Relaxed structures from a DFT study of As on Rh's site at the coherent twin boundary on (111) in Rh (Fm-3m)

They can include metastable forms and reference structures, such as a clean host or a free molecule. Learned potentials proposed many of the starting structures, and made any amorphous part.

A guest at one site (AsRh191), relaxed in r2SCAN:
192
Lattice="8.0634 -4.6554 0 0 9.3109 0 0 0 35.1183" pbc="T T T"
Rh 5.377 -0.001 -0.002
Rh 2.688 4.657 -0.002
Rh 8.062 4.655 -0.002
Rh 5.376 -3.104 2.189
Rh 1.343 -0.775 2.189
Rh 4.032 -0.775 2.189
Rh 6.722 -0.777 2.195
Rh 0 1.551 2.189
Rh 2.688 1.552 2.195
Rh 5.375 1.551 2.189
Rh 1.345 3.88 2.189
Rh 4.031 3.88 2.189
Rh 6.718 3.878 2.195
Rh 0 6.207 2.189
Rh 2.688 6.21 2.195
Rh 6.721 -3.876 4.387
Rh 5.372 -1.552 4.387
Rh 8.057 -1.548 4.378
Rh 1.345 0.776 4.389
Rh 4.031 0.776 4.389
Rh 6.718 0.779 4.387
Rh 2.688 3.103 4.389
Rh 5.382 3.107 4.378
Rh 1.342 5.428 4.387
Rh 4.034 5.428 4.387
Rh 0.004 7.759 4.387
Rh 2.688 7.752 4.378
Rh 6.718 -2.325 6.574
Rh 2.688 -0.002 6.578
Rh 5.379 -0.002 6.571
Rh 8.06 0 6.574
Rh 1.342 2.329 6.578
Rh 4.034 2.329 6.578
Rh 6.721 2.331 6.574
Rh 2.688 4.659 6.571
Rh 5.379 4.655 6.574
Rh 8.06 4.654 6.571
Rh 1.346 6.981 6.574
Rh 4.03 6.981 6.574
Rh 5.376 -3.104 8.777
Rh 8.063 -3.113 8.777
Rh 4.04 -0.772 8.777
Rh 6.725 -0.779 8.777
Rh 5.377 1.543 8.777
As 2.688 1.552 8.777
Rh 1.352 3.885 8.777
Rh 4.024 3.885 8.777
Rh 6.714 3.877 8.777
Rh 0 6.207 8.777
Rh 2.688 6.213 8.777
Rh 1.335 8.539 8.777
Rh 6.718 -2.325 10.98
Rh 2.688 -0.002 10.977
Rh 5.379 -0.002 10.983
Rh 8.06 0 10.98
Rh 1.342 2.329 10.977
Rh 4.034 2.329 10.977
Rh 6.721 2.331 10.98
Rh 2.688 4.659 10.983
Rh 5.379 4.655 10.98
Rh 8.06 4.654 10.983
Rh 1.346 6.981 10.98
Rh 4.03 6.981 10.98
Rh 6.721 -3.876 13.168
Rh 5.372 -1.552 13.168
Rh 8.057 -1.548 13.177
Rh 1.345 0.776 13.166
Rh 4.031 0.776 13.166
Rh 6.718 0.779 13.168
Rh 2.688 3.103 13.166
Rh 5.382 3.107 13.177
Rh 1.342 5.428 13.168
Rh 4.034 5.428 13.168
Rh 0.004 7.759 13.168
Rh 2.688 7.752 13.177
Rh 5.376 -3.104 15.366
Rh 1.343 -0.775 15.366
Rh 4.032 -0.775 15.366
Rh 6.722 -0.777 15.36
Rh 0 1.551 15.366
Rh 2.688 1.552 15.359
Rh 5.375 1.551 15.366
Rh 1.345 3.88 15.366
Rh 4.031 3.88 15.366
Rh 6.718 3.878 15.36
Rh 0 6.207 15.366
Rh 2.688 6.21 15.36
Rh 4.031 -2.328 17.56
Rh 6.72 -2.327 17.56
Rh 2.688 0.001 17.558
Rh 5.377 -0.001 17.557
Rh 1.345 2.327 17.558
Rh 4.031 2.327 17.558
Rh 6.719 2.328 17.56
Rh 0 4.655 17.56
Rh 2.688 4.657 17.557
Rh 5.376 4.655 17.56
Rh 8.062 4.655 17.557
Rh 1.344 6.983 17.56
Rh 6.72 -3.88 19.753
Rh 2.688 -1.552 19.754
Rh 5.376 -1.552 19.753
Rh 1.345 0.776 19.754
Rh 4.031 0.776 19.754
Rh 6.72 0.776 19.753
Rh 0 3.104 19.754
Rh 2.688 3.103 19.754
Rh 5.375 3.104 19.754
Rh 1.344 5.431 19.753
Rh 4.032 5.431 19.753
Rh 0 7.759 19.753
Rh 5.376 -3.104 21.95
Rh 1.344 -0.776 21.95
Rh 4.032 -0.776 21.95
Rh 6.719 -0.776 21.949
Rh 0 1.552 21.95
Rh 5.376 1.552 21.95
Rh 1.344 3.88 21.95
Rh 4.032 3.88 21.95
Rh 6.72 3.88 21.949
Rh 0 6.207 21.95
Rh 2.688 6.207 21.949
Rh 2.688 1.552 21.95
Rh 4.032 -2.328 24.137
Rh 6.72 -2.328 24.137
Rh -0.001 0 24.137
Rh 2.688 0 24.136
Rh 5.376 0 24.137
Rh 1.344 2.328 24.136
Rh 4.032 2.328 24.136
Rh 6.719 2.328 24.137
Rh 0 4.655 24.137
Rh 2.688 4.656 24.137
Rh 5.376 4.655 24.137
Rh 1.344 6.983 24.137
Rh 6.719 -3.879 26.336
Rh 2.688 -1.552 26.336
Rh 5.375 -1.552 26.336
Rh 1.344 0.776 26.336
Rh 4.031 0.776 26.336
Rh 6.72 0.776 26.336
Rh 0 3.104 26.336
Rh 2.688 3.103 26.336
Rh 5.375 3.104 26.336
Rh 1.344 5.431 26.336
Rh 4.032 5.431 26.336
Rh 0 7.759 26.336
Rh 4.032 -2.328 28.536
Rh 6.72 -2.328 28.536
Rh -0.001 0 28.536
Rh 2.688 0 28.537
Rh 5.376 0 28.536
Rh 1.344 2.328 28.537
Rh 4.032 2.328 28.537
Rh 6.719 2.328 28.536
Rh 0 4.655 28.536
Rh 2.688 4.656 28.536
Rh 5.376 4.655 28.536
Rh 1.344 6.983 28.536
Rh 5.376 -3.104 30.723
Rh 1.344 -0.776 30.723
Rh 4.032 -0.776 30.723
Rh 6.719 -0.776 30.724
Rh 0 1.552 30.723
Rh 2.688 1.552 30.723
Rh 5.376 1.552 30.723
Rh 1.344 3.88 30.723
Rh 4.032 3.88 30.723
Rh 6.72 3.88 30.724
Rh 0 6.207 30.723
Rh 2.688 6.207 30.724
Rh 6.72 -3.88 32.92
Rh 2.688 -1.552 32.919
Rh 5.376 -1.552 32.92
Rh 1.345 0.776 32.919
Rh 4.031 0.776 32.919
Rh 6.72 0.776 32.92
Rh 0 3.104 32.919
Rh 2.688 3.103 32.919
Rh 5.375 3.104 32.919
Rh 1.344 5.431 32.92
Rh 4.032 5.431 32.92
Rh 0 7.759 32.92
Rh 4.031 -2.328 35.113
Rh 6.72 -2.327 35.113
Rh 2.688 0.001 35.115
Rh 1.345 2.327 35.115
Rh 4.031 2.327 35.115
Rh 6.719 2.328 35.113
Rh 0 4.655 35.113
Rh 5.376 4.655 35.113
Rh 1.344 6.983 35.113

A guest at one site (AsRh191), relaxed in r2SCAN:
192
Lattice="8.0634 -4.6554 0 0 9.3109 0 0 0 35.1183" pbc="T T T"
Rh 4.034 -2.329 0.001
Rh 4.029 2.326 0.001
Rh 0 4.658 0.001
Rh 5.371 -3.101 2.183
Rh 1.342 -0.775 2.189
Rh 4.029 -0.772 2.192
Rh 6.718 -0.78 2.192
Rh 0 1.55 2.189
Rh 2.693 1.555 2.183
Rh 5.38 1.553 2.192
Rh 1.346 3.875 2.192
Rh 4.035 3.883 2.192
Rh 6.721 3.881 2.189
Rh 0 6.202 2.183
Rh 2.683 6.208 2.192
Rh 6.717 -3.878 4.382
Rh 2.69 -1.553 4.387
Rh 5.371 -1.551 4.389
Rh 1.346 0.777 4.382
Rh 4.035 0.78 4.389
Rh 6.721 0.772 4.389
Rh 0 3.106 4.387
Rh 2.692 3.104 4.389
Rh 5.374 3.103 4.387
Rh 1.342 5.427 4.389
Rh 4.029 5.435 4.389
Rh 0 7.756 4.382
Rh 4.033 -2.328 6.579
Rh 6.721 -2.33 6.576
As 0 0 6.588
Rh 2.685 0 6.576
Rh 5.376 0 6.579
Rh 1.342 2.325 6.576
Rh 4.031 2.327 6.579
Rh 6.721 2.33 6.576
Rh 0 4.657 6.579
Rh 2.688 4.655 6.579
Rh 5.379 4.655 6.576
Rh 1.342 6.986 6.576
Rh 5.373 -3.102 8.782
Rh 1.347 -0.778 8.778
Rh 4.032 -0.779 8.78
Rh 6.722 -0.774 8.78
Rh 0 1.556 8.778
Rh 2.69 1.553 8.782
Rh 5.373 1.553 8.78
Rh 1.342 3.881 8.78
Rh 4.032 3.877 8.78
Rh 6.716 3.878 8.778
Rh 0 6.204 8.782
Rh 2.69 6.208 8.78
Rh 4.03 -2.327 10.984
Rh 6.718 -2.329 10.982
Rh 0 0 10.976
Rh 2.688 0.002 10.982
Rh 5.376 0 10.98
Rh 1.346 2.327 10.982
Rh 4.033 2.329 10.984
Rh 6.721 2.327 10.982
Rh 0 4.654 10.984
Rh 2.688 4.655 10.98
Rh 5.376 4.657 10.982
Rh 1.342 6.982 10.982
Rh 6.72 -3.88 13.167
Rh 2.688 -1.552 13.168
Rh 5.377 -1.552 13.166
Rh 1.344 0.776 13.167
Rh 4.031 0.775 13.166
Rh 6.719 0.777 13.166
Rh 0 3.104 13.168
Rh 2.687 3.104 13.166
Rh 5.375 3.103 13.168
Rh 1.345 5.432 13.166
Rh 4.032 5.43 13.166
Rh 0 7.759 13.167
Rh 5.376 -3.104 15.363
Rh 1.344 -0.776 15.363
Rh 4.032 -0.776 15.363
Rh 6.719 -0.776 15.363
Rh 0 1.552 15.363
Rh 2.688 1.552 15.363
Rh 5.375 1.552 15.363
Rh 1.344 3.88 15.363
Rh 4.031 3.88 15.363
Rh 6.72 3.88 15.363
Rh 0 6.207 15.363
Rh 2.688 6.207 15.363
Rh 4.032 -2.328 17.558
Rh 6.72 -2.328 17.559
Rh 0 0 17.559
Rh 2.688 0 17.559
Rh 5.376 0 17.557
Rh 1.344 2.328 17.559
Rh 4.032 2.328 17.558
Rh 6.72 2.328 17.559
Rh 0 4.656 17.558
Rh 2.688 4.655 17.557
Rh 5.376 4.655 17.559
Rh 1.344 6.983 17.559
Rh 6.719 -3.879 19.753
Rh 2.688 -1.552 19.754
Rh 5.376 -1.552 19.753
Rh 1.344 0.776 19.753
Rh 4.032 0.776 19.753
Rh 6.719 0.776 19.753
Rh 0 3.103 19.754
Rh 2.688 3.104 19.753
Rh 5.376 3.104 19.754
Rh 1.344 5.431 19.753
Rh 4.032 5.431 19.753
Rh 0 7.759 19.753
Rh 5.376 -3.104 21.949
Rh 1.344 -0.776 21.95
Rh 4.032 -0.776 21.949
Rh 6.72 -0.776 21.949
Rh 0 1.552 21.95
Rh 2.688 1.552 21.949
Rh 5.376 1.552 21.949
Rh 1.344 3.88 21.949
Rh 4.032 3.879 21.949
Rh 6.719 3.879 21.95
Rh 0 6.207 21.949
Rh 2.688 6.207 21.949
Rh 4.032 -2.328 24.136
Rh 6.719 -2.328 24.136
Rh 0 0 24.136
Rh 2.688 0 24.136
Rh 5.376 0 24.136
Rh 1.344 2.328 24.136
Rh 4.032 2.328 24.136
Rh 6.72 2.328 24.136
Rh 0 4.655 24.136
Rh 2.688 4.655 24.136
Rh 5.375 4.656 24.136
Rh 1.344 6.983 24.136
Rh 6.719 -3.879 26.336
Rh 2.688 -1.552 26.336
Rh 5.376 -1.552 26.336
Rh 1.344 0.776 26.336
Rh 4.032 0.776 26.336
Rh 6.719 0.776 26.336
Rh 0 3.104 26.336
Rh 2.687 3.104 26.336
Rh 5.376 3.104 26.336
Rh 1.344 5.432 26.336
Rh 4.032 5.431 26.336
Rh 0 7.759 26.336
Rh 4.031 -2.327 28.537
Rh 6.719 -2.327 28.535
Rh 0 0 28.536
Rh 2.688 0 28.535
Rh 5.376 0 28.536
Rh 1.344 2.328 28.535
Rh 4.032 2.328 28.537
Rh 6.719 2.327 28.535
Rh 0 4.655 28.537
Rh 2.688 4.655 28.536
Rh 5.375 4.656 28.535
Rh 1.344 6.983 28.535
Rh 5.376 -3.104 30.723
Rh 1.344 -0.776 30.721
Rh 4.031 -0.776 30.724
Rh 6.72 -0.776 30.724
Rh 0 1.551 30.721
Rh 2.687 1.552 30.723
Rh 5.376 1.552 30.724
Rh 1.344 3.879 30.724
Rh 4.032 3.879 30.724
Rh 6.72 3.88 30.721
Rh 0 6.208 30.723
Rh 2.688 6.208 30.724
Rh 6.72 -3.88 32.919
Rh 2.689 -1.553 32.921
Rh 5.375 -1.552 32.918
Rh 1.343 0.776 32.919
Rh 4.032 0.777 32.918
Rh 6.72 0.775 32.918
Rh 0 3.105 32.921
Rh 2.689 3.103 32.918
Rh 5.374 3.103 32.921
Rh 1.343 5.431 32.918
Rh 4.031 5.432 32.918
Rh 0 7.76 32.919
Rh 6.72 -2.327 35.111
Rh 0 0 35.115
Rh 2.688 -0.001 35.111
Rh 5.376 0 35.113
Rh 1.343 2.328 35.111
Rh 6.719 2.328 35.111
Rh 2.688 4.655 35.113
Rh 5.375 4.655 35.111
Rh 1.345 6.983 35.111

A guest at one site (AsRh191), relaxed in r2SCAN:
192
Lattice="8.0634 -4.6554 0 0 9.3109 0 0 0 35.1183" pbc="T T T"
Rh 5.373 0.004 -0.003
Rh 8.062 -0.004 -0.003
Rh 6.724 2.328 -0.003
Rh 2.69 4.651 -0.003
Rh 5.378 4.659 -0.003
Rh 4.027 6.984 -0.003
Rh 5.373 -3.099 2.193
Rh 8.062 -3.103 2.185
Rh 4.033 -0.777 2.19
Rh 6.714 -0.776 2.193
Rh 2.69 1.553 2.185
Rh 5.378 1.556 2.193
Rh 1.344 3.881 2.19
Rh 4.037 3.88 2.193
Rh 6.718 3.879 2.19
Rh 0.002 6.203 2.193
Rh 2.685 6.203 2.193
Rh 1.344 8.533 2.185
Rh 6.722 -3.88 4.389
Rh 5.376 -1.552 4.39
Rh 2.687 -1.55 4.389
As 1.344 0.776 4.389
Rh 4.03 0.776 4.389
Rh 6.72 0.776 4.39
Rh 0.001 3.102 4.389
Rh 2.687 3.102 4.389
Rh 5.376 3.104 4.39
Rh 1.344 5.431 4.39
Rh 4.032 5.431 4.39
Rh 0.001 7.761 4.389
Rh 4.037 -2.327 6.577
Rh 6.718 -2.327 6.579
Rh 0.001 0.001 6.583
Rh 2.686 0.001 6.583
Rh 5.378 -0.004 6.577
Rh 1.344 2.326 6.583
Rh 4.033 2.329 6.579
Rh 6.715 2.328 6.577
Rh 0.003 4.66 6.577
Rh 2.685 4.66 6.577
Rh 5.373 4.651 6.577
Rh 1.344 6.981 6.579
Rh 1.344 -0.776 8.783
Rh 4.032 -0.776 8.789
Rh 6.723 -0.776 8.778
Rh 5.374 1.549 8.778
Rh 0 1.552 8.783
Rh 2.688 1.552 8.783
Rh 8.062 1.555 8.778
Rh 1.344 3.88 8.789
Rh 4.028 3.879 8.778
Rh 6.719 3.879 8.789
Rh 2.689 6.21 8.778
Rh 5.378 6.204 8.778
Rh 4.033 -2.327 10.979
Rh 6.719 -2.328 10.981
Rh 0 0 10.981
Rh 2.688 0 10.981
Rh 5.376 -0.002 10.979
Rh 1.344 2.328 10.981
Rh 4.032 2.328 10.981
Rh 6.718 2.328 10.979
Rh 0.001 4.657 10.979
Rh 2.687 4.657 10.979
Rh 5.375 4.654 10.979
Rh 1.344 6.983 10.981
Rh 6.72 -3.879 13.168
Rh 2.688 -1.552 13.168
Rh 5.375 -1.552 13.167
Rh 1.344 0.776 13.168
Rh 4.032 0.776 13.168
Rh 6.72 0.776 13.164
Rh 0 3.103 13.168
Rh 2.688 3.103 13.168
Rh 5.376 3.104 13.167
Rh 1.344 5.431 13.167
Rh 4.032 5.431 13.164
Rh 0 7.759 13.168
Rh 5.376 -3.104 15.363
Rh 1.344 -0.776 15.363
Rh 4.032 -0.776 15.363
Rh 6.72 -0.776 15.363
Rh 0 1.552 15.363
Rh 2.688 1.552 15.363
Rh 5.375 1.552 15.363
Rh 1.344 3.88 15.363
Rh 4.032 3.879 15.363
Rh 6.719 3.879 15.363
Rh 0 6.207 15.363
Rh 2.688 6.207 15.363
Rh 4.032 -2.328 17.558
Rh 6.72 -2.328 17.558
Rh 0 0 17.558
Rh 2.688 0 17.558
Rh 5.376 0 17.558
Rh 1.344 2.328 17.558
Rh 4.032 2.328 17.558
Rh 6.72 2.328 17.558
Rh 0 4.655 17.558
Rh 2.688 4.655 17.558
Rh 5.376 4.655 17.558
Rh 1.344 6.983 17.558
Rh 6.72 -3.88 19.753
Rh 2.688 -1.552 19.753
Rh 5.375 -1.552 19.753
Rh 1.344 0.776 19.754
Rh 4.032 0.776 19.753
Rh 6.72 0.776 19.753
Rh 0 3.104 19.753
Rh 2.688 3.104 19.753
Rh 5.376 3.104 19.753
Rh 1.344 5.431 19.753
Rh 4.032 5.431 19.753
Rh 0 7.759 19.753
Rh 5.376 -3.104 21.949
Rh 1.344 -0.776 21.949
Rh 4.032 -0.776 21.949
Rh 6.72 -0.776 21.949
Rh 0 1.552 21.949
Rh 2.688 1.552 21.949
Rh 5.376 1.552 21.949
Rh 1.344 3.88 21.949
Rh 4.032 3.879 21.949
Rh 6.719 3.879 21.949
Rh 0 6.207 21.949
Rh 2.688 6.207 21.949
Rh 4.032 -2.328 24.136
Rh 6.719 -2.328 24.135
Rh 0 0 24.135
Rh 2.688 0 24.135
Rh 5.376 0 24.136
Rh 1.344 2.328 24.135
Rh 4.032 2.328 24.135
Rh 6.72 2.328 24.136
Rh 0 4.655 24.136
Rh 2.688 4.655 24.136
Rh 5.376 4.655 24.136
Rh 1.344 6.983 24.135
Rh 6.719 -3.879 26.335
Rh 2.688 -1.552 26.335
Rh 5.375 -1.552 26.337
Rh 1.344 0.776 26.335
Rh 4.032 0.776 26.335
Rh 6.72 0.776 26.335
Rh 0 3.104 26.335
Rh 2.688 3.104 26.335
Rh 5.376 3.104 26.337
Rh 1.344 5.431 26.337
Rh 4.032 5.431 26.335
Rh 0 7.759 26.335
Rh 4.032 -2.327 28.536
Rh 6.72 -2.328 28.535
Rh 0 0 28.534
Rh 2.687 0 28.534
Rh 5.375 0 28.536
Rh 1.344 2.327 28.534
Rh 4.031 2.328 28.535
Rh 6.719 2.328 28.536
Rh 0 4.655 28.536
Rh 2.688 4.655 28.536
Rh 5.376 4.655 28.536
Rh 1.344 6.983 28.535
Rh 5.376 -3.103 30.722
Rh 1.344 -0.776 30.722
Rh 4.033 -0.777 30.724
Rh 6.719 -0.776 30.722
Rh 0 1.552 30.722
Rh 2.688 1.552 30.722
Rh 5.376 1.552 30.722
Rh 1.344 3.881 30.724
Rh 4.032 3.879 30.722
Rh 6.718 3.879 30.724
Rh 0 6.207 30.722
Rh 2.687 6.207 30.722
Rh 2.689 -1.552 32.916
Rh 5.378 -1.553 32.924
Rh 1.344 0.776 32.919
Rh 4.032 0.775 32.916
Rh 6.72 0.776 32.918
Rh 0 3.104 32.916
Rh 2.687 3.104 32.916
Rh 5.374 3.103 32.924
Rh 8.063 3.104 32.916
Rh 1.344 5.434 32.924
Rh 4.032 5.431 32.918
Rh 6.719 5.431 32.916
Rh 6.715 -2.325 35.106
Rh 0.001 0.001 35.11
Rh 2.686 0.001 35.11
Rh 1.344 2.326 35.11
Rh 4.036 2.33 35.106
Rh 1.344 6.978 35.106

A guest at one site (AsRh191), relaxed in r2SCAN:
192
Lattice="8.0634 -4.6554 0 0 9.3109 0 0 0 35.1183" pbc="T T T"
Rh 6.717 -2.323 -0.003
Rh 8.058 0 -0.003
Rh 6.722 2.332 -0.003
Rh 5.381 4.656 -0.003
Rh 1.346 6.979 -0.003
Rh 4.029 6.979 -0.003
Rh 5.376 -3.104 2.193
Rh 1.345 -0.773 2.193
Rh 4.031 -0.773 2.193
Rh 6.719 -0.776 2.193
Rh 0.003 1.551 2.193
As 2.688 1.552 2.188
Rh 5.373 1.551 2.193
Rh 1.346 3.877 2.193
Rh 4.03 3.877 2.193
Rh 6.72 3.88 2.193
Rh 0 6.207 2.193
Rh 2.688 6.207 2.193
Rh 5.38 -1.552 4.39
Rh 8.062 -1.551 4.392
Rh 1.342 0.775 4.398
Rh 4.034 0.775 4.398
Rh 6.722 0.772 4.39
Rh 2.688 3.106 4.398
Rh 5.377 3.104 4.392
Rh 8.059 3.104 4.39
Rh 1.346 5.435 4.39
Rh 4.029 5.435 4.39
Rh 6.717 5.427 4.39
Rh 2.688 7.758 4.392
Rh 4.033 -2.323 6.578
Rh 6.722 -2.331 6.578
Rh 2.688 0.002 6.583
Rh 5.381 -0.003 6.587
Rh 1.346 2.327 6.583
Rh 4.03 2.327 6.583
Rh 6.717 2.324 6.578
Rh 0.005 4.655 6.578
Rh 2.688 4.662 6.587
Rh 5.371 4.655 6.578
Rh 8.058 4.652 6.587
Rh 1.342 6.988 6.578
Rh 5.376 -3.104 8.78
Rh 1.344 -0.777 8.782
Rh 4.032 -0.777 8.782
Rh 6.716 -0.774 8.774
Rh -0.001 1.552 8.782
Rh 2.688 1.552 8.78
Rh 5.376 1.552 8.782
Rh 1.343 3.88 8.782
Rh 4.033 3.88 8.782
Rh 6.723 3.881 8.774
Rh 0 6.207 8.78
Rh 2.688 6.203 8.774
Rh 6.719 -2.326 10.979
Rh 0 0 10.98
Rh 2.688 0 10.98
Rh 5.376 0 10.98
Rh 8.062 0 10.979
Rh 1.344 2.328 10.98
Rh 4.032 2.328 10.98
Rh 6.72 2.329 10.979
Rh 2.688 4.655 10.98
Rh 5.377 4.655 10.979
Rh 1.345 6.982 10.979
Rh 4.031 6.982 10.979
Rh 6.719 -3.88 13.167
Rh 2.688 -1.552 13.166
Rh 5.376 -1.552 13.167
Rh 1.344 0.776 13.167
Rh 4.032 0.776 13.167
Rh 6.72 0.776 13.167
Rh 0 3.104 13.166
Rh 2.688 3.104 13.167
Rh 5.376 3.104 13.166
Rh 1.344 5.432 13.167
Rh 4.032 5.432 13.167
Rh 0 7.759 13.167
Rh 5.376 -3.104 15.364
Rh 1.344 -0.776 15.363
Rh 4.032 -0.776 15.363
Rh 6.719 -0.776 15.362
Rh 0 1.552 15.363
Rh 2.688 1.552 15.363
Rh 5.375 1.552 15.363
Rh 1.344 3.879 15.363
Rh 4.032 3.879 15.363
Rh 6.72 3.88 15.362
Rh 0 6.207 15.364
Rh 2.688 6.207 15.362
Rh 4.032 -2.328 17.558
Rh 6.72 -2.328 17.558
Rh 0 0 17.557
Rh 2.688 0 17.558
Rh 5.376 0 17.557
Rh 1.344 2.328 17.558
Rh 4.032 2.328 17.558
Rh 6.719 2.328 17.558
Rh 0 4.655 17.558
Rh 2.688 4.656 17.557
Rh 5.376 4.655 17.558
Rh 1.344 6.983 17.558
Rh 6.72 -3.88 19.752
Rh 2.688 -1.552 19.753
Rh 5.376 -1.552 19.752
Rh 1.344 0.776 19.752
Rh 4.032 0.776 19.752
Rh 6.719 0.776 19.752
Rh 0 3.103 19.753
Rh 2.688 3.104 19.752
Rh 5.375 3.103 19.753
Rh 1.344 5.431 19.752
Rh 4.032 5.431 19.752
Rh 0 7.759 19.752
Rh 5.376 -3.104 21.948
Rh 1.344 -0.776 21.948
Rh 4.032 -0.776 21.948
Rh 6.719 -0.776 21.948
Rh 0 1.552 21.948
Rh 2.688 1.552 21.948
Rh 5.376 1.552 21.948
Rh 1.344 3.88 21.948
Rh 4.032 3.88 21.948
Rh 6.72 3.88 21.948
Rh 0 6.207 21.948
Rh 2.688 6.207 21.948
Rh 4.032 -2.327 24.135
Rh 6.72 -2.328 24.135
Rh 0 0 24.135
Rh 2.688 0 24.135
Rh 5.376 0 24.135
Rh 1.344 2.328 24.135
Rh 4.032 2.328 24.135
Rh 6.719 2.327 24.135
Rh 0 4.655 24.135
Rh 2.688 4.655 24.135
Rh 5.375 4.655 24.135
Rh 1.344 6.983 24.135
Rh 6.72 -3.879 26.336
Rh 2.688 -1.551 26.335
Rh 5.375 -1.552 26.336
Rh 1.344 0.776 26.334
Rh 4.031 0.776 26.334
Rh 6.719 0.776 26.336
Rh 0 3.103 26.335
Rh 2.688 3.103 26.334
Rh 5.375 3.103 26.335
Rh 1.344 5.431 26.336
Rh 4.032 5.431 26.336
Rh 0 7.759 26.336
Rh 4.031 -2.328 28.534
Rh 6.719 -2.327 28.534
Rh 2.688 0.001 28.534
Rh 5.377 -0.001 28.537
Rh 1.344 2.327 28.534
Rh 4.031 2.327 28.534
Rh 6.72 2.328 28.534
Rh -0.001 4.655 28.534
Rh 2.688 4.658 28.537
Rh 5.376 4.655 28.534
Rh 8.062 4.654 28.537
Rh 1.344 6.983 28.534
Rh 5.376 -3.104 30.721
Rh 1.343 -0.776 30.719
Rh 4.033 -0.776 30.719
Rh 6.722 -0.777 30.727
Rh -0.001 1.551 30.719
Rh 2.688 1.552 30.722
Rh 5.376 1.551 30.719
Rh 1.344 3.88 30.719
Rh 4.031 3.88 30.719
Rh 6.717 3.878 30.727
Rh 0 6.207 30.721
Rh 2.688 6.21 30.727
Rh 6.722 -3.876 32.919
Rh 5.371 -1.551 32.919
Rh 8.059 -1.549 32.91
Rh 1.345 0.777 32.915
Rh 4.03 0.777 32.915
Rh 6.717 0.78 32.919
Rh 2.688 3.102 32.915
Rh 5.38 3.106 32.91
Rh 1.342 5.427 32.919
Rh 4.034 5.427 32.919
Rh 0.005 7.76 32.919
Rh 2.688 7.754 32.91
Rh 2.688 -0.002 35.107
Rh 5.377 -0.001 35.114
Rh 1.342 2.329 35.107
Rh 4.034 2.329 35.107
Rh 2.688 4.657 35.114
Rh 8.062 4.655 35.114
